Relaxed structures from a DFT study of these cases:
- the reaction MoO2Cl2 → MoOCl* + O* + Cl* (in which further bonds part too) on bare C54-TiSi2(001)
- the reaction MoO2Cl2 → MoO2Cl* + Cl* on bare C54-TiSi2(001)
- MoO2Cl2 adsorbed on bare C54-TiSi2(001)

They can include metastable forms and reference structures, such as a clean host or a free molecule. Learned potentials proposed many of the starting structures, and made any amorphous part.

A slab (Cl2MoO2Si64Ti32), relaxed in r2SCAN+rVV10 with the first 48 atoms held:
101
Lattice="12.5473 0 0 -1.763 12.492 0 0 0 25" pbc="T T F"
Si 4.962 0.254 6
Ti 2.242 0.781 6
Si 12.07 1.307 6
Si 9.447 1.816 6
Ti 6.727 2.342 6
Si 4.008 2.869 6
Si 1.384 3.377 6
Ti 11.212 3.904 6
Si 8.493 4.43 6
Si 5.869 4.939 6
Ti 3.15 5.465 6
Si 0.43 5.992 6
Si 10.354 6.5 6
Ti 7.634 7.027 6
Si 4.915 7.553 6
Si 2.292 8.062 6
Ti -0.428 8.588 6
Si 9.4 9.115 6
Si 6.776 9.623 6
Ti 4.057 10.15 6
Si 1.338 10.676 6
Si -1.286 11.184 6
Ti 8.542 11.711 6
Si 5.822 12.238 6
Ti 0 0 8.127
Si 9.828 0.527 8.127
Si 7.204 1.035 8.127
Ti 4.485 1.562 8.127
Si 1.765 2.088 8.127
Si 11.689 2.596 8.127
Ti 8.97 3.123 8.127
Si 6.25 3.65 8.127
Si 3.627 4.158 8.127
Ti 0.907 4.684 8.127
Si 10.735 5.211 8.127
Si 8.112 5.719 8.127
Ti 5.392 6.246 8.127
Si 2.673 6.773 8.127
Si 0.049 7.281 8.127
Ti 9.877 7.808 8.127
Si 7.158 8.334 8.127
Si 4.534 8.842 8.127
Ti 1.814 9.369 8.127
Si -0.905 9.896 8.127
Si 9.019 10.404 8.127
Ti 6.299 10.93 8.127
Si 3.58 11.457 8.127
Si 0.956 11.965 8.127
Ti 10.762 1.568 10.243
Si 8.052 2.074 10.231
Si 6.309 7.349 10.241
Ti 3.574 7.821 10.218
Si 7.217 11.975 10.245
Si 3.55 0.542 10.269
Si 0.929 1.051 10.252
Si 5.396 2.634 10.284
Ti 2.694 3.13 10.294
Si -0.033 3.636 10.257
Si 9.92 4.133 10.3
Ti 7.173 4.673 10.292
Si 4.42 5.247 10.317
Si 1.833 5.709 10.272
Ti -0.867 6.238 10.302
Si 8.969 6.724 10.303
Si 0.875 8.334 10.252
Si 10.797 8.875 10.28
Ti 8.097 9.374 10.344
Si 5.378 9.878 10.284
Si 2.753 10.37 10.28
Ti 0.04 10.937 10.319
Si 9.854 11.477 10.322
Ti 4.491 12.484 10.319
Si 7.738 3.221 12.289
Si 6.406 6.011 12.265
Si 7.584 10.873 12.341
Si -0.512 12.381 12.346
Si 11.187 0.335 12.423
Ti 8.488 0.785 12.386
Si 5.756 1.452 12.388
Si 3.228 1.739 12.405
Ti 0.468 2.336 12.41
Si 10.308 2.817 12.425
Si 2.263 4.532 12.395
Si -0.306 4.806 12.352
Si 3.963 6.68 12.428
Ti 1.339 7.022 12.399
Si 11.2 7.709 12.356
Si 8.638 7.937 12.404
Si 3.187 9.099 12.405
Si 0.622 9.507 12.362
Si 5.006 11.046 12.398
Ti 2.303 11.71 12.369
Ti 4.976 3.942 12.525
Ti 5.88 8.528 12.49
Ti 9.462 5.466 12.562
Ti 10.321 10.165 12.569
O 6.165 5.168 13.87
Mo 7.541 6.544 14.24
O 9.069 5.522 14.418
Cl 10.22 10.187 14.84
Cl 6.292 8.49 14.946

A slab (Cl2MoO2Si64Ti32), relaxed in r2SCAN+rVV10 with the first 48 atoms held:
101
Lattice="12.5473 0 0 -1.763 12.492 0 0 0 25" pbc="T T F"
Si 4.962 0.254 6
Ti 2.242 0.781 6
Si 12.07 1.307 6
Si 9.447 1.816 6
Ti 6.727 2.342 6
Si 4.008 2.869 6
Si 1.384 3.377 6
Ti 11.212 3.904 6
Si 8.493 4.43 6
Si 5.869 4.939 6
Ti 3.15 5.465 6
Si 0.43 5.992 6
Si 10.354 6.5 6
Ti 7.634 7.027 6
Si 4.915 7.553 6
Si 2.292 8.062 6
Ti -0.428 8.588 6
Si 9.4 9.115 6
Si 6.776 9.623 6
Ti 4.057 10.15 6
Si 1.338 10.676 6
Si -1.286 11.184 6
Ti 8.542 11.711 6
Si 5.822 12.238 6
Ti 0 0 8.127
Si 9.828 0.527 8.127
Si 7.204 1.035 8.127
Ti 4.485 1.562 8.127
Si 1.765 2.088 8.127
Si 11.689 2.596 8.127
Ti 8.97 3.123 8.127
Si 6.25 3.65 8.127
Si 3.627 4.158 8.127
Ti 0.907 4.684 8.127
Si 10.735 5.211 8.127
Si 8.112 5.719 8.127
Ti 5.392 6.246 8.127
Si 2.673 6.773 8.127
Si 0.049 7.281 8.127
Ti 9.877 7.808 8.127
Si 7.158 8.334 8.127
Si 4.534 8.842 8.127
Ti 1.814 9.369 8.127
Si -0.905 9.896 8.127
Si 9.019 10.404 8.127
Ti 6.299 10.93 8.127
Si 3.58 11.457 8.127
Si 0.956 11.965 8.127
Ti 6.257 0.006 10.238
Si 1.039 1.147 10.205
Si 8.06 2.099 10.248
Si 9.935 4.115 10.247
Ti -0.859 6.216 10.246
Si 0.921 8.312 10.238
Si 9.928 11.206 10.159
Si 7.094 12.036 10.22
Si 5.439 2.535 10.291
Ti 2.737 3.145 10.273
Si -0.002 3.656 10.319
Ti 7.181 4.689 10.306
Si 4.495 5.189 10.256
Si 1.856 5.709 10.253
Si 8.954 6.783 10.254
Si 6.324 7.312 10.276
Ti 3.624 7.803 10.32
Si 5.355 9.953 10.336
Si 2.745 10.425 10.26
Si 3.521 0.509 10.355
Ti 10.83 1.49 10.377
Si 10.825 8.757 10.37
Ti 8.087 9.393 10.397
Ti -0.024 10.97 10.371
Si -1.645 12.427 11.956
Si 8.514 11.699 12.077
Si 7.771 3.291 12.342
Si 2.267 4.566 12.331
Ti 9.443 5.423 12.345
Si 0.497 9.403 12.306
Ti 8.403 0.841 12.429
Si 3.479 1.89 12.394
Si 10.286 2.982 12.357
Ti 5.109 3.893 12.363
Si -0.41 4.956 12.45
Si 6.749 6.173 12.397
Si 4.199 6.3 12.39
Ti 1.436 7.026 12.382
Si 8.831 7.874 12.434
Ti 5.701 8.575 12.419
Si 3.053 9.261 12.358
Si 5.809 1.121 12.495
Ti 0.575 2.374 12.536
Si 11.328 7.345 12.512
Si 4.951 11.275 12.462
Ti 2.195 11.652 12.535
Ti 10.441 10.045 12.693
Si 7.774 9.775 13.234
O 2.23 1.686 13.478
Mo -0.453 12.322 13.988
O 1.301 11.76 14.171
Cl -0.166 1.51 14.893
Cl 10.937 10.441 15.017

A slab (Cl2MoO2Si64Ti32), relaxed in r2SCAN+rVV10 with the first 48 atoms held:
101
Lattice="12.5473 0 0 -1.763 12.492 0 0 0 25" pbc="T T F"
Si 4.962 0.254 6
Ti 2.242 0.781 6
Si 12.07 1.307 6
Si 9.447 1.816 6
Ti 6.727 2.342 6
Si 4.008 2.869 6
Si 1.384 3.377 6
Ti 11.212 3.904 6
Si 8.493 4.43 6
Si 5.869 4.939 6
Ti 3.15 5.465 6
Si 0.43 5.992 6
Si 10.354 6.5 6
Ti 7.634 7.027 6
Si 4.915 7.553 6
Si 2.292 8.062 6
Ti -0.428 8.588 6
Si 9.4 9.115 6
Si 6.776 9.623 6
Ti 4.057 10.15 6
Si 1.338 10.676 6
Si -1.286 11.184 6
Ti 8.542 11.711 6
Si 5.822 12.238 6
Ti 0 0 8.127
Si 9.828 0.527 8.127
Si 7.204 1.035 8.127
Ti 4.485 1.562 8.127
Si 1.765 2.088 8.127
Si 11.689 2.596 8.127
Ti 8.97 3.123 8.127
Si 6.25 3.65 8.127
Si 3.627 4.158 8.127
Ti 0.907 4.684 8.127
Si 10.735 5.211 8.127
Si 8.112 5.719 8.127
Ti 5.392 6.246 8.127
Si 2.673 6.773 8.127
Si 0.049 7.281 8.127
Ti 9.877 7.808 8.127
Si 7.158 8.334 8.127
Si 4.534 8.842 8.127
Ti 1.814 9.369 8.127
Si -0.905 9.896 8.127
Si 9.019 10.404 8.127
Ti 6.299 10.93 8.127
Si 3.58 11.457 8.127
Si 0.956 11.965 8.127
Si 4.476 5.187 10.235
Ti 11.651 6.239 10.228
Si 3.54 0.553 10.308
Si 0.907 1.076 10.254
Ti 10.757 1.573 10.324
Si 8.047 2.089 10.261
Si 5.41 2.583 10.256
Ti 2.679 3.13 10.258
Si -0.045 3.706 10.291
Si 9.896 4.188 10.25
Ti 7.176 4.692 10.313
Si 1.838 5.714 10.325
Si 8.927 6.775 10.262
Si 6.317 7.3 10.284
Ti 3.611 7.786 10.307
Si 0.894 8.276 10.252
Si 10.815 8.782 10.282
Ti 8.117 9.363 10.289
Si 5.384 9.886 10.312
Si 2.709 10.464 10.259
Ti -0.005 10.946 10.315
Si 9.88 11.457 10.257
Si 7.248 11.947 10.259
Ti 4.523 12.488 10.346
Si 4.088 6.284 12.313
Si 3.015 9.209 12.271
Si 0.477 9.448 12.301
Si 11.272 0.074 12.397
Ti 8.61 0.811 12.375
Si 5.705 1.431 12.351
Si 3.113 1.846 12.432
Ti 0.396 2.412 12.4
Si 10.247 3.039 12.36
Si 7.694 3.246 12.376
Ti 4.949 3.888 12.385
Si 2.221 4.387 12.436
Si -0.417 5.066 12.439
Ti 9.389 5.474 12.406
Si 6.65 6.11 12.393
Si 11.255 7.445 12.441
Si 8.68 7.992 12.363
Ti 10.387 10.114 12.356
Si 7.581 10.758 12.358
Si -0.511 12.464 12.364
Si 5.094 11.299 12.546
Ti 2.186 11.654 12.486
Ti 1.411 7.05 12.557
Ti 5.78 8.612 12.566
O 5.117 11.613 14.231
Mo 4.044 9.985 14.284
O 5.448 8.768 14.403
Cl 2.377 7.848 14.756
Cl 2.093 11.426 14.894

A slab (Cl2MoO2Si64Ti32), relaxed in r2SCAN+rVV10 with the first 48 atoms held:
101
Lattice="12.5473 0 0 -1.763 12.492 0 0 0 25" pbc="T T F"
Si 4.962 0.254 6
Ti 2.242 0.781 6
Si 12.07 1.307 6
Si 9.447 1.816 6
Ti 6.727 2.342 6
Si 4.008 2.869 6
Si 1.384 3.377 6
Ti 11.212 3.904 6
Si 8.493 4.43 6
Si 5.869 4.939 6
Ti 3.15 5.465 6
Si 0.43 5.992 6
Si 10.354 6.5 6
Ti 7.634 7.027 6
Si 4.915 7.553 6
Si 2.292 8.062 6
Ti -0.428 8.588 6
Si 9.4 9.115 6
Si 6.776 9.623 6
Ti 4.057 10.15 6
Si 1.338 10.676 6
Si -1.286 11.184 6
Ti 8.542 11.711 6
Si 5.822 12.238 6
Ti 0 0 8.127
Si 9.828 0.527 8.127
Si 7.204 1.035 8.127
Ti 4.485 1.562 8.127
Si 1.765 2.088 8.127
Si 11.689 2.596 8.127
Ti 8.97 3.123 8.127
Si 6.25 3.65 8.127
Si 3.627 4.158 8.127
Ti 0.907 4.684 8.127
Si 10.735 5.211 8.127
Si 8.112 5.719 8.127
Ti 5.392 6.246 8.127
Si 2.673 6.773 8.127
Si 0.049 7.281 8.127
Ti 9.877 7.808 8.127
Si 7.158 8.334 8.127
Si 4.534 8.842 8.127
Ti 1.814 9.369 8.127
Si -0.905 9.896 8.127
Si 9.019 10.404 8.127
Ti 6.299 10.93 8.127
Si 3.58 11.457 8.127
Si 0.956 11.965 8.127
Ti 6.281 0.017 10.221
Si 3.549 0.53 10.238
Si 8.064 2.079 10.248
Si 9.906 4.146 10.239
Si 4.617 5.107 10.201
Si 1.611 5.873 10.183
Si 8.923 6.782 10.235
Si 2.789 10.397 10.246
Si 0.962 0.996 10.303
Ti 10.791 1.552 10.312
Si 5.434 2.529 10.3
Si -0.001 3.648 10.302
Ti 7.198 4.684 10.313
Ti 11.611 6.249 10.311
Si 6.274 7.314 10.323
Si 0.867 8.39 10.314
Si 10.806 8.847 10.253
Ti 8.075 9.378 10.322
Ti 0.035 10.912 10.253
Si 9.857 11.438 10.255
Si 7.226 11.976 10.258
Ti 2.702 3.135 10.359
Ti 3.601 7.785 10.367
Si 5.329 9.942 10.357
Si 3 5.364 11.918
Si 7.789 3.256 12.335
Ti 9.473 5.49 12.333
Si 11.304 0.083 12.374
Ti 8.587 0.822 12.389
Si 3.388 1.628 12.401
Ti 0.382 2.253 12.427
Si 10.33 3.066 12.362
Ti 4.992 3.897 12.44
Si -0.219 4.834 12.402
Si 6.85 6.147 12.42
Si 11.172 7.689 12.366
Si 8.69 7.938 12.35
Si 2.99 9.235 12.433
Ti 10.312 10.125 12.397
Si 7.579 10.868 12.361
Ti 2.297 11.71 12.358
Si -0.408 12.152 12.421
Si 5.909 1.262 12.456
Si 0.481 9.671 12.458
Si 4.91 11.412 12.462
Ti 1.292 7.082 12.564
Ti 5.856 8.696 12.625
Si 2.447 3.5 13.307
Mo 4.337 6.899 13.329
O 5.748 5.378 13.506
O 4.057 8.908 13.664
Cl 2.18 6.874 14.765
Cl 6.259 7.929 14.911

A slab (Cl2MoO2Si64Ti32), relaxed in r2SCAN+rVV10 with the first 48 atoms held:
101
Lattice="12.5473 0 0 -1.763 12.492 0 0 0 25" pbc="T T F"
Si 4.962 0.254 6
Ti 2.242 0.781 6
Si 12.07 1.307 6
Si 9.447 1.816 6
Ti 6.727 2.342 6
Si 4.008 2.869 6
Si 1.384 3.377 6
Ti 11.212 3.904 6
Si 8.493 4.43 6
Si 5.869 4.939 6
Ti 3.15 5.465 6
Si 0.43 5.992 6
Si 10.354 6.5 6
Ti 7.634 7.027 6
Si 4.915 7.553 6
Si 2.292 8.062 6
Ti -0.428 8.588 6
Si 9.4 9.115 6
Si 6.776 9.623 6
Ti 4.057 10.15 6
Si 1.338 10.676 6
Si -1.286 11.184 6
Ti 8.542 11.711 6
Si 5.822 12.238 6
Ti 0 0 8.127
Si 9.828 0.527 8.127
Si 7.204 1.035 8.127
Ti 4.485 1.562 8.127
Si 1.765 2.088 8.127
Si 11.689 2.596 8.127
Ti 8.97 3.123 8.127
Si 6.25 3.65 8.127
Si 3.627 4.158 8.127
Ti 0.907 4.684 8.127
Si 10.735 5.211 8.127
Si 8.112 5.719 8.127
Ti 5.392 6.246 8.127
Si 2.673 6.773 8.127
Si 0.049 7.281 8.127
Ti 9.877 7.808 8.127
Si 7.158 8.334 8.127
Si 4.534 8.842 8.127
Ti 1.814 9.369 8.127
Si -0.905 9.896 8.127
Si 9.019 10.404 8.127
Ti 6.299 10.93 8.127
Si 3.58 11.457 8.127
Si 0.956 11.965 8.127
Si 1.832 5.73 10.248
Ti 11.646 6.269 10.241
Ti 8.106 9.365 10.248
Si 5.389 9.865 10.24
Ti 4.548 12.438 10.22
Si 3.607 0.508 10.33
Si 0.929 1.044 10.266
Ti 10.777 1.575 10.337
Si 8.079 2.038 10.267
Si 5.338 2.66 10.251
Ti 2.653 3.131 10.303
Si -0.04 3.729 10.27
Si 9.865 4.194 10.254
Ti 7.193 4.679 10.318
Si 4.479 5.181 10.327
Si 8.93 6.818 10.282
Si 6.307 7.294 10.254
Ti 3.602 7.791 10.326
Si 0.891 8.332 10.257
Si 10.827 8.814 10.281
Si 2.727 10.43 10.29
Ti 0.005 10.945 10.334
Si 9.852 11.433 10.26
Si 7.238 11.922 10.362
Si 5.962 1.347 12.125
Ti 0.307 2.388 12.34
Si 7.796 3.25 12.316
Si 2.048 4.543 12.33
Si 5.121 11.074 12.276
Si 11.121 0.038 12.396
Si 2.886 1.7 12.417
Si 10.292 3.108 12.392
Ti 9.368 5.518 12.388
Si 6.654 6.166 12.357
Si 4.113 6.325 12.44
Ti 1.409 7.044 12.395
Si 11.23 7.482 12.443
Si 8.538 8.126 12.439
Ti 5.8 8.584 12.401
Si 3.127 9.264 12.383
Si 0.56 9.479 12.365
Ti 10.377 10.115 12.389
Si -0.631 12.392 12.423
Si -0.491 5.091 12.466
Si 7.685 10.461 12.521
Ti 8.435 0.75 12.61
Ti 4.935 3.761 12.586
Ti 2.382 11.795 12.62
O 3.674 2.43 13.711
Mo 5.343 1.335 14.299
O 2.645 12.243 14.443
Cl 5.793 3.728 14.94
Cl 7.694 0.76 15.01

A slab (Cl2MoO2Si64Ti32), relaxed in r2SCAN+rVV10 with the first 48 atoms held:
101
Lattice="12.5473 0 0 -1.763 12.492 0 0 0 25" pbc="T T F"
Si 4.962 0.254 6
Ti 2.242 0.781 6
Si 12.07 1.307 6
Si 9.447 1.816 6
Ti 6.727 2.342 6
Si 4.008 2.869 6
Si 1.384 3.377 6
Ti 11.212 3.904 6
Si 8.493 4.43 6
Si 5.869 4.939 6
Ti 3.15 5.465 6
Si 0.43 5.992 6
Si 10.354 6.5 6
Ti 7.634 7.027 6
Si 4.915 7.553 6
Si 2.292 8.062 6
Ti -0.428 8.588 6
Si 9.4 9.115 6
Si 6.776 9.623 6
Ti 4.057 10.15 6
Si 1.338 10.676 6
Si -1.286 11.184 6
Ti 8.542 11.711 6
Si 5.822 12.238 6
Ti 0 0 8.127
Si 9.828 0.527 8.127
Si 7.204 1.035 8.127
Ti 4.485 1.562 8.127
Si 1.765 2.088 8.127
Si 11.689 2.596 8.127
Ti 8.97 3.123 8.127
Si 6.25 3.65 8.127
Si 3.627 4.158 8.127
Ti 0.907 4.684 8.127
Si 10.735 5.211 8.127
Si 8.112 5.719 8.127
Ti 5.392 6.246 8.127
Si 2.673 6.773 8.127
Si 0.049 7.281 8.127
Ti 9.877 7.808 8.127
Si 7.158 8.334 8.127
Si 4.534 8.842 8.127
Ti 1.814 9.369 8.127
Si -0.905 9.896 8.127
Si 9.019 10.404 8.127
Ti 6.299 10.93 8.127
Si 3.58 11.457 8.127
Si 0.956 11.965 8.127
Si 8.076 2.068 10.243
Ti 11.658 6.243 10.245
Si 6.303 7.311 10.236
Ti 8.093 9.349 10.235
Si 9.866 11.411 10.246
Si 3.56 0.528 10.326
Si 0.935 1.038 10.303
Ti 10.758 1.543 10.334
Si 5.412 2.612 10.279
Ti 2.695 3.131 10.309
Si -0.027 3.682 10.323
Si 9.898 4.168 10.258
Ti 7.201 4.687 10.333
Si 4.476 5.202 10.296
Si 1.833 5.726 10.253
Si 8.933 6.804 10.285
Ti 3.597 7.823 10.29
Si 0.895 8.338 10.257
Si 10.821 8.801 10.284
Si 5.346 9.898 10.257
Si 2.736 10.442 10.296
Ti 0.005 10.923 10.295
Si 7.232 11.902 10.276
Ti 4.546 12.483 10.277
Si 5.84 1.418 12.348
Si 7.772 3.181 12.349
Si 2.204 4.588 12.335
Si 6.703 6.205 12.322
Si 0.494 9.478 12.343
Ti 8.551 0.731 12.359
Si 3.318 1.841 12.429
Si 10.314 3.049 12.371
Ti 9.389 5.489 12.388
Si 4.114 6.437 12.367
Ti 1.398 7.041 12.4
Si 11.215 7.485 12.421
Si 8.505 8.116 12.427
Ti 5.782 8.586 12.401
Si 3.077 9.235 12.39
Ti 10.307 10.066 12.406
Si 7.623 10.562 12.434
Si 5.09 11.102 12.355
Si -0.618 12.191 12.418
Si 9.397 12.475 12.368
Si -0.423 5.083 12.463
Ti 0.507 2.336 12.624
Ti 5.024 3.928 12.567
Ti 2.24 11.777 12.648
Mo 2.114 0.66 14.311
O 1.067 2.291 14.34
O 2.009 12.197 14.402
Cl 5.2 4.033 14.816
Cl -0.471 12.361 16.346

A slab (Cl2MoO2Si64Ti32), relaxed in r2SCAN+rVV10 with the first 48 atoms held:
101
Lattice="12.5473 0 0 -1.763 12.492 0 0 0 25" pbc="T T F"
Si 4.962 0.254 6
Ti 2.242 0.781 6
Si 12.07 1.307 6
Si 9.447 1.816 6
Ti 6.727 2.342 6
Si 4.008 2.869 6
Si 1.384 3.377 6
Ti 11.212 3.904 6
Si 8.493 4.43 6
Si 5.869 4.939 6
Ti 3.15 5.465 6
Si 0.43 5.992 6
Si 10.354 6.5 6
Ti 7.634 7.027 6
Si 4.915 7.553 6
Si 2.292 8.062 6
Ti -0.428 8.588 6
Si 9.4 9.115 6
Si 6.776 9.623 6
Ti 4.057 10.15 6
Si 1.338 10.676 6
Si -1.286 11.184 6
Ti 8.542 11.711 6
Si 5.822 12.238 6
Ti 0 0 8.127
Si 9.828 0.527 8.127
Si 7.204 1.035 8.127
Ti 4.485 1.562 8.127
Si 1.765 2.088 8.127
Si 11.689 2.596 8.127
Ti 8.97 3.123 8.127
Si 6.25 3.65 8.127
Si 3.627 4.158 8.127
Ti 0.907 4.684 8.127
Si 10.735 5.211 8.127
Si 8.112 5.719 8.127
Ti 5.392 6.246 8.127
Si 2.673 6.773 8.127
Si 0.049 7.281 8.127
Ti 9.877 7.808 8.127
Si 7.158 8.334 8.127
Si 4.534 8.842 8.127
Ti 1.814 9.369 8.127
Si -0.905 9.896 8.127
Si 9.019 10.404 8.127
Ti 6.299 10.93 8.127
Si 3.58 11.457 8.127
Si 0.956 11.965 8.127
Si 0.943 1.034 10.249
Si -0.009 3.632 10.237
Ti 7.175 4.707 10.239
Si 4.476 5.187 10.248
Si 10.786 8.842 10.24
Si 9.855 11.482 10.248
Si 3.561 0.5 10.304
Ti 10.755 1.585 10.292
Si 8.011 2.137 10.308
Si 5.431 2.582 10.259
Ti 2.714 3.087 10.278
Si 9.897 4.172 10.263
Si 1.832 5.707 10.299
Ti 11.654 6.241 10.306
Si 8.924 6.785 10.253
Si 6.313 7.282 10.31
Ti 3.611 7.776 10.311
Si 0.899 8.291 10.271
Ti 8.086 9.388 10.314
Si 5.365 9.917 10.328
Si 2.751 10.392 10.3
Ti 0.008 10.925 10.297
Si 7.228 11.985 10.259
Ti 4.504 12.489 10.318
Si -0.407 4.753 12.316
Si 4.103 6.305 12.335
Si 11.111 7.7 12.336
Si 0.456 9.463 12.342
Ti 10.343 10.169 12.349
Si -0.461 12.4 12.35
Si 11.3 0.147 12.362
Ti 8.619 0.857 12.434
Si 3.247 1.723 12.42
Ti 0.463 2.35 12.381
Si 10.196 2.999 12.38
Si 7.587 3.512 12.42
Ti 4.938 3.859 12.393
Si 2.212 4.424 12.369
Ti 9.428 5.492 12.389
Si 6.689 5.941 12.436
Si 8.582 7.961 12.356
Si 2.979 9.081 12.391
Si 7.57 10.85 12.368
Si 5.921 1.428 12.48
Ti 2.26 11.62 12.491
Ti 1.295 6.956 12.563
Ti 5.795 8.638 12.583
Si 5.027 11.414 12.631
O 7.003 0.595 13.585
Mo 4.054 9.977 14.247
O 5.45 8.771 14.425
Cl 1.227 6.926 14.837
Cl 2.318 11.519 14.958

A slab (Cl2MoO2Si64Ti32), relaxed in r2SCAN+rVV10 with the first 48 atoms held:
101
Lattice="12.5473 0 0 -1.763 12.492 0 0 0 25" pbc="T T F"
Si 4.962 0.254 6
Ti 2.242 0.781 6
Si 12.07 1.307 6
Si 9.447 1.816 6
Ti 6.727 2.342 6
Si 4.008 2.869 6
Si 1.384 3.377 6
Ti 11.212 3.904 6
Si 8.493 4.43 6
Si 5.869 4.939 6
Ti 3.15 5.465 6
Si 0.43 5.992 6
Si 10.354 6.5 6
Ti 7.634 7.027 6
Si 4.915 7.553 6
Si 2.292 8.062 6
Ti -0.428 8.588 6
Si 9.4 9.115 6
Si 6.776 9.623 6
Ti 4.057 10.15 6
Si 1.338 10.676 6
Si -1.286 11.184 6
Ti 8.542 11.711 6
Si 5.822 12.238 6
Ti 0 0 8.127
Si 9.828 0.527 8.127
Si 7.204 1.035 8.127
Ti 4.485 1.562 8.127
Si 1.765 2.088 8.127
Si 11.689 2.596 8.127
Ti 8.97 3.123 8.127
Si 6.25 3.65 8.127
Si 3.627 4.158 8.127
Ti 0.907 4.684 8.127
Si 10.735 5.211 8.127
Si 8.112 5.719 8.127
Ti 5.392 6.246 8.127
Si 2.673 6.773 8.127
Si 0.049 7.281 8.127
Ti 9.877 7.808 8.127
Si 7.158 8.334 8.127
Si 4.534 8.842 8.127
Ti 1.814 9.369 8.127
Si -0.905 9.896 8.127
Si 9.019 10.404 8.127
Ti 6.299 10.93 8.127
Si 3.58 11.457 8.127
Si 0.956 11.965 8.127
Ti 6.274 0 10.239
Si 9.882 4.178 10.249
Si 0.902 8.315 10.249
Si 3.545 0.535 10.275
Si 0.864 1.137 10.265
Ti 10.754 1.576 10.309
Si 8.058 2.048 10.282
Si 5.444 2.536 10.283
Ti 2.726 3.13 10.254
Si -0.02 3.662 10.337
Ti 7.175 4.676 10.345
Si 4.48 5.189 10.257
Si 1.838 5.691 10.276
Ti -0.882 6.246 10.256
Si 8.946 6.802 10.277
Si 6.304 7.304 10.257
Ti 3.609 7.816 10.344
Si 10.804 8.831 10.336
Ti 8.058 9.363 10.253
Si 5.34 9.956 10.283
Si 2.726 10.444 10.282
Ti 0.03 10.915 10.308
Si 9.92 11.354 10.265
Si 7.24 11.955 10.276
Si 11.175 0.076 12.255
Si 3.221 1.797 12.348
Si 10.269 3.071 12.332
Si 0.516 9.422 12.332
Si 7.565 10.692 12.349
Si -0.39 12.415 12.254
Si 7.715 3.199 12.391
Ti 5.013 3.855 12.37
Si 2.205 4.474 12.373
Ti 9.375 5.485 12.391
Si 6.652 6.19 12.39
Si 4.131 6.302 12.39
Ti 1.408 7.007 12.391
Si 8.578 8.022 12.375
Ti 5.771 8.637 12.371
Si 3.069 9.292 12.39
Ti 8.596 0.737 12.517
Si 5.859 1.196 12.459
Si -0.441 5.023 12.456
Si 11.228 7.472 12.456
Si 4.925 11.298 12.459
Ti 2.189 11.754 12.518
Ti 0.442 2.286 12.692
Ti 10.342 10.205 12.693
Mo 0.001 0 14.289
O 0.365 1.891 14.488
O 10.422 10.601 14.489
Cl 10.109 0.614 14.728
Cl 0.678 11.88 14.727
